Relaxed structures: Fm-3m HfB12(100) on Fm-3m Al(100)

4 cells of HfB12(100) on 13 of Al(100), with [01-1] along [015]; the film is strained by −2.6% and −2.6% in the plane and +1.8% along its normal. The learned potential PET-MAD placed the film on the substrate, for up to three pairs of terminations. DFT then relaxed up to 6 Å on each side of the interface, with the rest of the substrate held and the rest of the film rigid, and the same atoms of each slab alone.

The interface (78 Al, 144 B and 12 Hf atoms), relaxed in r2SCAN+rVV10:
234
Lattice="-8.4381 -5.6254 0 5.6254 -8.4381 0 0 0 35.84" pbc="T T F"
Al -1.409 -12.661 6.973
Al -4.221 -9.848 6.973
Al -1.409 -9.848 6.973
Al 1.404 -9.848 6.973
Al -7.034 -7.035 6.973
Al -4.221 -7.035 6.973
Al -1.409 -7.035 6.973
Al 1.404 -7.035 6.973
Al 4.217 -7.035 6.973
Al -4.221 -4.223 6.973
Al -1.409 -4.223 6.973
Al 1.404 -4.223 6.973
Al -1.409 -1.41 6.973
Al -2.815 -11.252 9.002
Al -0.003 -11.252 9.002
Al -5.628 -8.44 9.002
Al -2.815 -8.44 9.002
Al -0.003 -8.44 9.002
Al 2.81 -8.44 9.002
Al -5.628 -5.627 9.002
Al -2.815 -5.627 9.002
Al -0.002 -5.627 9.002
Al 2.81 -5.627 9.002
Al -2.815 -2.814 9.002
Al -0.002 -2.814 9.002
Al -0.003 -0.002 9.002
Al -1.407 -12.657 11.016
Al -4.219 -9.845 11.016
Al -1.407 -9.845 11.016
Al 1.406 -9.845 11.016
Al -7.032 -7.032 11.016
Al -4.219 -7.032 11.016
Al -1.407 -7.032 11.016
Al 1.406 -7.032 11.016
Al 4.219 -7.032 11.016
Al -4.219 -4.219 11.016
Al -1.407 -4.219 11.016
Al 1.406 -4.219 11.016
Al -1.407 -1.407 11.016
Al -2.829 -5.676 12.939
Al 0.03 -5.642 12.915
Al -2.807 -11.256 13.047
Al -0.019 -11.25 13.023
Al -2.833 -8.507 13.036
Al 0.031 -8.437 13.01
Al 2.807 -8.408 13.003
Al -5.648 -5.648 13.039
Al 2.838 -5.59 13.014
Al -2.864 -2.786 12.978
Al 0.011 -2.78 12.96
Al -5.619 -8.42 13.075
Al -8.416 -5.621 13.051
Al -1.399 -4.24 14.721
Al -1.414 -7.043 14.905
Al -4.248 -4.234 14.92
Al 1.399 -4.184 14.946
Al -1.356 -9.813 15.03
Al 1.409 -6.992 14.986
Al 4.233 -7.025 15.023
Al -1.472 -1.376 14.953
Al 1.402 -9.781 15.122
Al -4.157 -7.102 15.073
Al -1.379 -12.614 15.214
Al -7.017 -6.958 15.212
Al -4.285 -9.928 15.287
Al -0.212 -2.911 16.789
Al -0.3 -5.617 16.852
Al -2.663 -4.189 16.968
Al 0.473 -11.367 17.229
Al 4.865 -8.538 17.241
Al -2.427 -10.886 17.297
Al -5.197 -6.652 17.432
Al 1.516 -7.824 17.511
Al -2.219 -7.272 17.466
Al 2.041 -4.513 17.506
Al 2.915 -10.174 17.756
Al -4.122 -9.024 17.949
Al -6.915 -4.798 17.985
B -3.271 -12.459 18.635
B 0.896 -9.632 18.623
B -1.997 -9.071 18.647
B -1.93 -5.422 18.619
B -4.81 -4.833 18.635
B -6.076 -8.234 18.674
B 2.311 -6.24 18.737
B -0.52 -1.921 18.663
B -4.527 -11.284 18.971
B -0.721 -10.21 18.97
B -0.374 -8.484 18.971
B 3.539 -7.4 18.965
B -7.308 -7.026 19.012
B -3.544 -6.016 19.033
B 0.717 -3.114 18.977
B -3.209 -4.305 19.076
B -0.744 -5.623 19.846
B 2.034 -9.851 19.93
B 1.108 -6.001 19.905
B -1.685 -1.796 19.924
B -2.196 -12.664 19.99
B -3.068 -8.831 19.999
B -5.009 -8.457 20.014
B -5.879 -4.593 19.995
B -0.955 -11.445 20.136
B -4.304 -10.045 20.145
B 3.272 -8.638 20.135
B -0.108 -7.214 20.099
B 0.451 -4.405 20.097
B -2.918 -3.009 20.14
B -3.773 -7.247 20.169
B -7.112 -5.806 20.17
B 2.011 -8.635 21.348
B 1.128 -7.222 21.341
B -1.253 -6.71 21.332
B 1.589 -4.899 21.346
B -0.795 -4.434 21.331
B -1.654 -3.006 21.345
B -2.671 -13.79 21.364
B 0.202 -11.905 21.368
B -2.193 -11.446 21.371
B 1.55 -10.942 21.352
B -3.072 -10.051 21.371
B -5.478 -9.591 21.366
B 4.421 -9.132 21.352
B -2.594 -7.693 21.372
B -5.008 -7.226 21.387
B -5.871 -5.815 21.38
Hf -0.539 -9.339 21.61
Hf 3.698 -6.51 21.61
Hf -3.36 -5.138 21.63
Hf 0.904 -2.29 21.622
B -2.449 -12.614 22.635
B -4.28 -9.835 22.647
B 1.769 -9.791 22.628
B -2.822 -8.876 22.634
B 3.225 -8.854 22.649
B -5.256 -8.401 22.637
B -0.067 -7.005 22.643
B 1.397 -6.069 22.617
B -7.094 -5.61 22.644
B -1.05 -5.57 22.619
B -5.639 -4.648 22.64
B -2.874 -2.796 22.633
B -1.416 -1.852 22.625
B -0.995 -11.663 22.66
B -3.8 -7.447 22.658
B 0.409 -4.638 22.653
B -3.543 -12.393 23.86
B -4.507 -10.951 23.856
B -0.77 -10.541 23.863
B 0.676 -9.581 23.86
B -1.732 -9.098 23.861
B -6.356 -8.175 23.86
B -0.288 -8.139 23.856
B 3.45 -7.728 23.863
B -7.32 -6.732 23.856
B -3.582 -6.322 23.863
B 2.487 -6.285 23.861
B -2.137 -5.362 23.86
B -4.544 -4.879 23.861
B -3.101 -3.92 23.856
B 0.637 -3.509 23.863
B -0.325 -2.066 23.861
Hf -1.229 -12.847 25.09
B -3.345 -11.201 25.143
B 0.454 -10.756 25.124
B -1.979 -10.272 25.125
Hf 2.99 -10.034 25.09
Hf -4.042 -8.627 25.09
B 0.875 -8.389 25.143
B -1.455 -7.921 25.145
B 4.674 -7.943 25.124
B 2.24 -7.459 25.125
B -6.157 -6.982 25.143
B -2.358 -6.537 25.124
B -4.791 -6.053 25.125
Hf 0.177 -5.815 25.09
B 2.764 -5.108 25.145
B -1.938 -4.17 25.143
B -4.268 -3.702 25.145
B 1.861 -3.724 25.124
B -0.572 -3.24 25.125
B -0.049 -0.889 25.145
B -0.774 -10.576 26.345
B 3.445 -7.763 26.345
B -3.587 -6.357 26.345
B 0.632 -3.544 26.345
B -3.532 -12.412 26.415
B -4.507 -10.96 26.444
B 0.687 -9.6 26.415
B -1.747 -9.113 26.415
B -6.345 -8.193 26.415
B -0.288 -8.148 26.444
B -7.32 -6.741 26.444
B 2.472 -6.3 26.415
B -2.126 -5.381 26.415
B -4.56 -4.894 26.415
B -3.101 -3.929 26.444
B -0.341 -2.081 26.415
B -1.004 -11.727 27.527
B 3.215 -8.914 27.527
B -3.817 -7.508 27.527
B 0.402 -4.695 27.527
B -2.465 -12.648 27.72
B 1.754 -9.835 27.72
B -2.82 -8.919 27.721
B -5.278 -8.429 27.72
B 1.399 -6.106 27.721
B -1.059 -5.616 27.72
B -5.633 -4.7 27.721
B -1.414 -1.887 27.721
B -4.307 -9.961 27.8
B -0.088 -7.148 27.8
B -7.119 -5.742 27.8
B -2.9 -2.929 27.8
Hf -0.538 -9.414 28.475
Hf 3.681 -6.601 28.475
Hf -3.351 -5.195 28.475
Hf 0.868 -2.382 28.475
B -2.856 -13.863 28.825
B 1.363 -11.05 28.825
B -2.931 -10.194 28.821
B -5.668 -9.644 28.825
B 1.288 -7.381 28.821
B -1.449 -6.831 28.825
B -5.744 -5.974 28.821
B -1.525 -3.162 28.821
B -0.111 -11.863 29.018
B -1.885 -11.509 29.016
B 4.108 -9.051 29.018
B 2.334 -8.696 29.016
B -2.924 -7.644 29.018
B -4.698 -7.29 29.016
B 1.295 -4.832 29.018
B -0.479 -4.477 29.016

The strained slab of Fm-3m HfB12(100) alone (144 B and 12 Hf atoms), relaxed in r2SCAN+rVV10:
156
Lattice="-8.4381 -5.6254 0 5.6254 -8.4381 0 0 0 23.04" pbc="T T F"
B -3.382 -12.406 6.55
B -0.674 -10.13 6.517
B 0.836 -9.593 6.55
B -1.86 -9.053 6.548
B -0.349 -8.506 6.55
B -6.195 -8.187 6.55
B 3.546 -7.317 6.517
B -7.38 -7.099 6.55
B 2.359 -6.24 6.548
B -3.486 -5.911 6.517
B -1.976 -5.374 6.55
B -4.673 -4.834 6.548
B 0.733 -3.098 6.517
B -0.454 -2.021 6.548
B -4.567 -11.318 6.55
B -3.161 -4.287 6.55
B -2.104 -12.652 7.453
B 2.115 -9.84 7.453
B -3.135 -8.79 7.452
B -4.917 -8.433 7.453
B 1.084 -5.977 7.451
B -0.698 -5.621 7.453
B -5.948 -4.571 7.451
B -1.729 -1.758 7.452
B -0.932 -11.427 7.582
B -4.307 -10.017 7.598
B 3.287 -8.614 7.582
B -3.745 -7.208 7.582
B -0.087 -7.204 7.598
B -7.119 -5.798 7.598
B 0.474 -4.395 7.582
B -2.9 -2.985 7.599
B -2.643 -13.759 8.843
B 0.206 -11.889 8.842
B -2.159 -11.414 8.842
B 1.576 -10.946 8.843
B -3.062 -10.017 8.843
B -5.456 -9.54 8.843
B 4.425 -9.076 8.842
B 2.059 -8.602 8.842
B -2.607 -7.67 8.842
B -4.972 -7.196 8.842
B 1.157 -7.205 8.843
B -1.237 -6.728 8.843
B -5.875 -5.798 8.843
B 1.612 -4.857 8.842
B -0.753 -4.383 8.842
B -1.655 -2.986 8.843
Hf -0.508 -9.308 9.133
Hf 3.711 -6.495 9.133
Hf -3.321 -5.089 9.133
Hf 0.898 -2.276 9.133
B -2.448 -12.579 10.103
B -4.26 -9.784 10.15
B 1.771 -9.766 10.103
B -2.788 -8.854 10.104
B -5.261 -8.36 10.103
B -0.041 -6.971 10.15
B 1.431 -6.041 10.104
B -7.072 -5.565 10.15
B -1.042 -5.547 10.103
B -5.601 -4.635 10.104
B -2.853 -2.752 10.15
B -1.382 -1.822 10.104
B -0.979 -11.659 10.166
B 3.24 -8.846 10.166
B -3.791 -7.44 10.166
B 0.428 -4.627 10.166
B -3.524 -12.365 11.348
B -4.488 -10.923 11.344
B 0.695 -9.552 11.348
B -1.712 -9.069 11.349
B -6.336 -8.146 11.348
B -0.269 -8.11 11.344
B -7.301 -6.704 11.344
B 2.507 -6.257 11.349
B -2.117 -5.333 11.348
B -4.525 -4.85 11.349
B -3.081 -3.891 11.344
B -0.306 -2.038 11.349
B -0.75 -10.512 11.351
B 3.469 -7.7 11.351
B -3.563 -6.293 11.351
B 0.656 -3.481 11.351
Hf -1.21 -12.818 12.578
B -3.325 -11.173 12.631
B 0.474 -10.727 12.612
B -1.959 -10.243 12.613
Hf 3.009 -10.005 12.578
Hf -4.022 -8.599 12.578
B 0.894 -8.36 12.631
B -1.436 -7.892 12.633
B 4.693 -7.915 12.612
B 2.26 -7.431 12.613
B -6.138 -6.954 12.631
B -2.339 -6.508 12.612
B -4.772 -6.024 12.613
Hf 0.197 -5.786 12.578
B 2.783 -5.08 12.633
B -1.919 -4.141 12.631
B -4.248 -3.673 12.633
B 1.88 -3.696 12.612
B -0.553 -3.212 12.613
B -0.029 -0.861 12.633
B -0.755 -10.547 13.833
B 3.464 -7.735 13.833
B -3.567 -6.329 13.833
B 0.652 -3.516 13.833
B -3.513 -12.384 13.903
B -4.488 -10.932 13.932
B 0.706 -9.571 13.903
B -1.728 -9.084 13.903
B -6.325 -8.165 13.903
B -0.269 -8.119 13.932
B -7.301 -6.713 13.932
B 2.491 -6.271 13.903
B -2.106 -5.352 13.903
B -4.541 -4.865 13.903
B -3.082 -3.9 13.932
B -0.322 -2.052 13.903
B -0.985 -11.698 15.015
B 3.234 -8.886 15.015
B -3.798 -7.479 15.015
B 0.421 -4.667 15.015
B -2.446 -12.619 15.208
B 1.773 -9.807 15.208
B -2.801 -8.89 15.209
B -5.258 -8.4 15.208
B 1.418 -6.078 15.209
B -1.039 -5.588 15.208
B -5.614 -4.671 15.209
B -1.395 -1.859 15.209
B -4.287 -9.933 15.289
B -0.068 -7.12 15.289
B -7.1 -5.714 15.289
B -2.881 -2.901 15.289
Hf -0.519 -9.386 15.962
Hf 3.7 -6.573 15.962
Hf -3.331 -5.167 15.962
Hf 0.888 -2.354 15.962
B -2.836 -13.834 16.313
B 1.383 -11.022 16.313
B -2.912 -10.165 16.309
B -5.649 -9.616 16.313
B 1.307 -7.352 16.309
B -1.43 -6.803 16.313
B -5.724 -5.946 16.309
B -1.505 -3.133 16.309
B -0.092 -11.835 16.506
B -1.866 -11.48 16.504
B 4.127 -9.022 16.506
B 2.353 -8.668 16.504
B -2.905 -7.616 16.506
B -4.678 -7.261 16.504
B 1.314 -4.803 16.506
B -0.46 -4.449 16.504

The interface (78 Al, 144 B and 12 Hf atoms), relaxed in r2SCAN+rVV10:
234
Lattice="-8.4381 -5.6254 0 5.6254 -8.4381 0 0 0 35.84" pbc="T T F"
Al -1.409 -12.661 6.976
Al -4.221 -9.848 6.976
Al -1.409 -9.848 6.976
Al 1.404 -9.848 6.976
Al -7.034 -7.035 6.976
Al -4.221 -7.035 6.976
Al -1.409 -7.035 6.976
Al 1.404 -7.035 6.976
Al 4.217 -7.035 6.976
Al -4.221 -4.223 6.976
Al -1.409 -4.223 6.976
Al 1.404 -4.223 6.976
Al -1.409 -1.41 6.976
Al -2.815 -11.252 9.005
Al -0.003 -11.252 9.005
Al -5.628 -8.44 9.005
Al -2.815 -8.44 9.005
Al -0.003 -8.44 9.005
Al 2.81 -8.44 9.005
Al -5.628 -5.627 9.005
Al -2.815 -5.627 9.005
Al -0.002 -5.627 9.005
Al 2.81 -5.627 9.005
Al -2.815 -2.814 9.005
Al -0.002 -2.814 9.005
Al -0.003 -0.002 9.005
Al -1.407 -12.657 11.019
Al -4.219 -9.845 11.019
Al -1.407 -9.845 11.019
Al 1.406 -9.845 11.019
Al -7.032 -7.032 11.019
Al -4.219 -7.032 11.019
Al -1.407 -7.032 11.019
Al 1.406 -7.032 11.019
Al 4.219 -7.032 11.019
Al -4.219 -4.219 11.019
Al -1.407 -4.219 11.019
Al 1.406 -4.219 11.019
Al -1.407 -1.407 11.019
Al -2.826 -11.255 12.99
Al 0.001 -11.265 12.989
Al -5.634 -8.435 13.016
Al -2.814 -8.424 12.992
Al 0.014 -8.435 12.988
Al 2.805 -8.424 13.009
Al -5.612 -5.619 13.007
Al -2.829 -5.633 13.009
Al 0.002 -5.613 13.015
Al 2.819 -5.638 13.007
Al -2.803 -2.819 13.018
Al 0 -2.812 13.005
Al -0.007 -0.011 13.015
Al -1.403 -9.844 14.914
Al -1.384 -12.653 15.03
Al -4.218 -9.867 15.039
Al 1.401 -9.823 15.03
Al -4.22 -7.064 15.027
Al -6.957 -7.005 15.002
Al -1.423 -7.033 15.031
Al 1.377 -7.031 15.023
Al 4.25 -7.03 15.025
Al 1.431 -4.294 15.001
Al -4.222 -4.189 15.024
Al -1.478 -4.245 15.005
Al -1.436 -1.333 15.01
Al 0.002 -2.816 16.611
Al -2.777 -11.224 16.948
Al -2.782 -8.468 16.943
Al -0.026 -8.462 16.944
Al -0.028 -11.228 16.954
Al 2.819 -8.419 17.001
Al -5.601 -5.634 17.008
Al -2.818 -5.614 16.993
Al 2.787 -5.637 17.003
Al -5.588 -8.564 17.142
Al -8.317 -5.587 17.114
Al -2.879 -2.696 17.129
Al -0.128 -5.677 17.159
B -3.205 -12.14 19.034
B -3.65 -7.975 19.041
B 0.5 -7.524 19.022
B -4.656 -3.246 19.024
B -4.193 -10.71 19.106
B 3.337 -9.346 19.083
B 1.502 -8.951 19.098
B 4.816 -8.421 19.076
B -5.558 -7.548 19.068
B -2.227 -6.98 19.11
B -6.501 -6.079 19.079
B 0.933 -5.627 19.053
B -1.829 -5.144 19.055
B 2.408 -4.681 19.057
B -6.099 -4.235 19.084
B -2.766 -3.666 19.075
Hf -1.375 -9.823 19.255
Hf 0.054 -2.764 19.387
Hf 2.872 -7.018 19.67
Hf -4.164 -5.61 19.67
B -1.78 -12.036 20.144
B 0.862 -10.261 20.14
B -0.919 -7.614 20.15
B -0.39 -5.013 20.14
B -3.569 -9.396 20.16
B -6.155 -8.871 20.158
B -7.925 -6.19 20.176
B -2.176 -2.342 20.17
B -3.141 -13.121 20.474
B -5.08 -10.214 20.508
B 2.367 -9.443 20.516
B -4.646 -8.029 20.468
B 0.44 -6.527 20.464
B -1.716 -6.095 20.515
B -6.59 -5.103 20.515
B -3.684 -3.186 20.47
B -1.591 -11.029 21.516
B -0.15 -10.067 21.51
B -2.557 -9.586 21.526
B -1.113 -8.626 21.516
B -0.191 -3.995 21.524
B 1.268 -3.044 21.535
B -1.153 -2.543 21.539
B 0.307 -1.589 21.544
B 2.616 -8.261 21.713
B 4.115 -7.26 21.682
B -4.407 -6.856 21.696
B 1.618 -6.767 21.679
B -2.914 -5.855 21.694
B 3.115 -5.768 21.709
B -5.404 -5.355 21.697
B -3.914 -4.358 21.697
B -4.12 -11.69 22.947
B -0.416 -11.217 22.866
B -2.742 -10.764 22.869
B 0.039 -8.896 22.867
B -2.276 -8.431 22.87
B 3.847 -8.442 22.947
B 1.411 -7.96 22.947
B -6.976 -7.493 22.876
B -3.193 -7.049 22.945
B -5.603 -6.565 22.947
B 1.892 -5.586 22.947
B -2.721 -4.648 22.949
B -5.124 -4.163 22.948
B 0.982 -4.2 22.87
B -1.343 -3.727 22.872
B -0.872 -1.392 22.877
Hf -2.055 -13.363 23.107
Hf 2.19 -10.528 23.102
Hf -4.885 -9.124 23.097
Hf -0.647 -6.3 23.12
B -1.591 -11.032 24.198
B -0.147 -10.068 24.201
B -2.552 -9.587 24.201
B -1.109 -8.624 24.204
B 2.629 -8.22 24.198
B 4.072 -7.255 24.201
B -4.403 -6.813 24.198
B 1.667 -6.774 24.201
B -2.959 -5.849 24.201
B 3.11 -5.812 24.204
B -5.364 -5.368 24.201
B -3.922 -4.405 24.204
B -0.184 -4.001 24.198
B 1.26 -3.036 24.201
B -1.145 -2.555 24.201
B 0.297 -1.593 24.204
B -3.276 -13.099 25.428
B -1.817 -12.166 25.402
B -5.1 -10.303 25.408
B 0.943 -10.286 25.428
B -3.64 -9.37 25.429
B 2.402 -9.354 25.402
B -6.089 -8.88 25.428
B -4.629 -7.947 25.402
B -0.881 -7.491 25.408
B 0.58 -6.557 25.429
B -7.912 -6.085 25.408
B -1.87 -6.067 25.428
B -6.452 -5.151 25.429
B -0.41 -5.135 25.402
B -3.693 -3.272 25.408
B -2.233 -2.338 25.429
Hf -1.35 -9.83 26.468
Hf 2.869 -7.017 26.468
Hf -4.163 -5.611 26.468
Hf 0.056 -2.798 26.468
B -0.624 -12.419 26.7
B -3.015 -11.94 26.699
B 0.735 -11.455 26.699
B -3.896 -10.525 26.7
B 3.595 -9.606 26.7
B 1.204 -9.127 26.699
B 4.954 -8.642 26.699
B -3.437 -8.2 26.7
B -5.828 -7.721 26.699
B 0.323 -7.712 26.7
B -2.078 -7.236 26.699
B -6.709 -6.306 26.7
B 0.782 -5.387 26.7
B -1.609 -4.908 26.699
B 2.141 -4.423 26.699
B -2.49 -3.493 26.7
B -1.772 -11.936 27.931
B -5.147 -10.534 27.926
B 2.447 -9.123 27.931
B -4.585 -7.717 27.931
B -0.928 -7.721 27.926
B -7.96 -6.315 27.926
B -0.366 -4.904 27.931
B -3.741 -3.502 27.926
B -2.934 -13.168 28.104
B 1.285 -10.355 28.104
B -3.985 -9.3 28.105
B -5.746 -8.949 28.104
B 0.234 -6.488 28.105
B -1.528 -6.136 28.104
B -6.798 -5.081 28.105
B -2.579 -2.269 28.105
B -1.515 -10.63 28.942
B -1.187 -9.025 28.935
B 2.704 -7.817 28.942
B -4.327 -6.411 28.942
B 3.032 -6.212 28.935
B -4 -4.806 28.935
B -0.108 -3.598 28.942
B 0.219 -1.993 28.935
B 0.01 -10.107 29.009
B -2.711 -9.553 29.015
B 4.229 -7.294 29.009
B 1.508 -6.741 29.015
B -2.803 -5.888 29.009
B -5.523 -5.334 29.015
B 1.416 -3.075 29.009
B -1.304 -2.522 29.015

The strained slab of Fm-3m HfB12(100) alone (144 B and 12 Hf atoms), relaxed in r2SCAN+rVV10:
156
Lattice="-8.4381 -5.6254 0 5.6254 -8.4381 0 0 0 23.04" pbc="T T F"
B -0.85 -12.557 6.573
B -2.766 -12.173 6.573
B 5.287 -8.467 6.574
B 0.176 -7.444 6.574
B -1.746 -7.059 6.574
B -6.857 -6.038 6.574
B 0.558 -5.527 6.574
B -1.362 -5.143 6.573
B 0.523 -11.641 6.739
B -3.681 -10.8 6.739
B 3.914 -9.382 6.738
B 1.089 -8.818 6.738
B -3.117 -7.977 6.738
B -5.943 -7.411 6.738
B 1.929 -4.609 6.739
B -2.274 -3.768 6.738
Hf -1.297 -9.809 6.995
Hf 2.919 -6.997 7.001
Hf -4.109 -5.591 7.001
Hf 0.11 -2.774 6.995
B -5.062 -10.351 7.658
B 0.973 -10.263 7.662
B -3.567 -9.355 7.662
B 2.468 -9.268 7.66
B -6.058 -8.856 7.662
B -4.563 -7.862 7.66
B -3.655 -3.319 7.658
B -2.16 -2.323 7.662
B -3.213 -13.082 7.987
B -1.755 -12.098 7.982
B -0.839 -7.519 7.98
B 0.619 -6.535 7.989
B -7.87 -6.112 7.981
B -1.807 -6.05 7.988
B -6.413 -5.129 7.988
B -0.348 -5.066 7.981
B -1.525 -10.949 9.135
B -0.01 -10.066 9.097
B -2.584 -9.551 9.097
B -1.069 -8.668 9.133
B 2.665 -8.282 9.1
B 4.065 -7.224 9.129
B -4.367 -6.875 9.1
B 1.779 -6.767 9.13
B -2.967 -5.818 9.129
B 3.179 -5.711 9.099
B -5.252 -5.361 9.129
B -3.853 -4.304 9.099
B -0.119 -3.918 9.134
B 1.397 -3.034 9.097
B -1.177 -2.519 9.097
B 0.338 -1.636 9.134
Hf -2 -13.324 10.288
Hf -0.594 -6.292 10.289
B -4.112 -11.651 10.395
B -0.322 -11.211 10.395
B -2.736 -10.729 10.395
B 0.139 -8.886 10.396
B -2.267 -8.405 10.396
B 3.849 -8.431 10.394
B 1.514 -7.964 10.395
B -6.893 -7.48 10.396
B -3.183 -7.025 10.394
B -5.517 -6.558 10.394
B 1.999 -5.56 10.395
B -2.706 -4.619 10.395
B -5.033 -4.154 10.395
B 1.084 -4.18 10.395
B -1.329 -3.697 10.395
B -0.861 -1.373 10.396
Hf 2.219 -10.511 10.653
Hf -4.812 -9.105 10.653
B -1.538 -11.014 11.686
B -0.094 -10.049 11.69
B -2.499 -9.568 11.69
B -1.057 -8.606 11.693
B 2.681 -8.201 11.686
B 4.125 -7.236 11.69
B -4.351 -6.795 11.686
B 1.72 -6.756 11.69
B -2.907 -5.83 11.69
B 3.162 -5.793 11.693
B -5.312 -5.349 11.69
B -3.869 -4.387 11.693
B -0.132 -3.982 11.686
B 1.312 -3.017 11.69
B -1.093 -2.537 11.69
B 0.35 -1.574 11.693
B -3.224 -13.08 12.916
B -1.764 -12.148 12.89
B -5.047 -10.285 12.896
B 0.995 -10.268 12.916
B -3.587 -9.351 12.917
B 2.455 -9.335 12.89
B -6.037 -8.861 12.916
B -4.577 -7.929 12.89
B -0.828 -7.472 12.896
B 0.632 -6.538 12.917
B -7.86 -6.066 12.896
B -1.817 -6.048 12.916
B -6.4 -5.132 12.917
B -0.358 -5.116 12.89
B -3.641 -3.253 12.896
B -2.181 -2.319 12.917
Hf -1.298 -9.811 13.957
Hf 2.921 -6.998 13.957
Hf -4.11 -5.592 13.957
Hf 0.109 -2.779 13.957
B -0.572 -12.4 14.188
B -2.963 -11.921 14.188
B 0.787 -11.436 14.187
B -3.844 -10.506 14.188
B 3.647 -9.588 14.188
B 1.256 -9.109 14.188
B 5.007 -8.623 14.187
B -3.384 -8.181 14.188
B -5.776 -7.702 14.188
B 0.375 -7.694 14.188
B -2.025 -7.217 14.187
B -6.657 -6.287 14.188
B 0.835 -5.369 14.188
B -1.556 -4.89 14.188
B 2.194 -4.404 14.187
B -2.438 -3.475 14.188
B -1.719 -11.918 15.419
B -5.095 -10.516 15.414
B 2.5 -9.105 15.419
B -4.532 -7.699 15.419
B -0.876 -7.703 15.414
B -7.907 -6.297 15.414
B -0.313 -4.886 15.419
B -3.688 -3.484 15.414
B -2.881 -13.149 15.592
B 1.338 -10.337 15.592
B -3.932 -9.282 15.593
B -5.694 -8.931 15.592
B 0.287 -6.469 15.593
B -1.475 -6.118 15.592
B -6.745 -5.063 15.593
B -2.526 -2.25 15.593
B -1.462 -10.611 16.431
B -1.135 -9.006 16.424
B 2.757 -7.799 16.431
B -4.275 -6.392 16.431
B 3.084 -6.194 16.424
B -3.947 -4.787 16.424
B -0.056 -3.58 16.431
B 0.272 -1.974 16.424
B 0.062 -10.088 16.497
B -2.658 -9.535 16.503
B 4.281 -7.276 16.497
B 1.561 -6.722 16.503
B -2.751 -5.869 16.497
B -5.471 -5.316 16.503
B 1.468 -3.057 16.497
B -1.252 -2.503 16.503
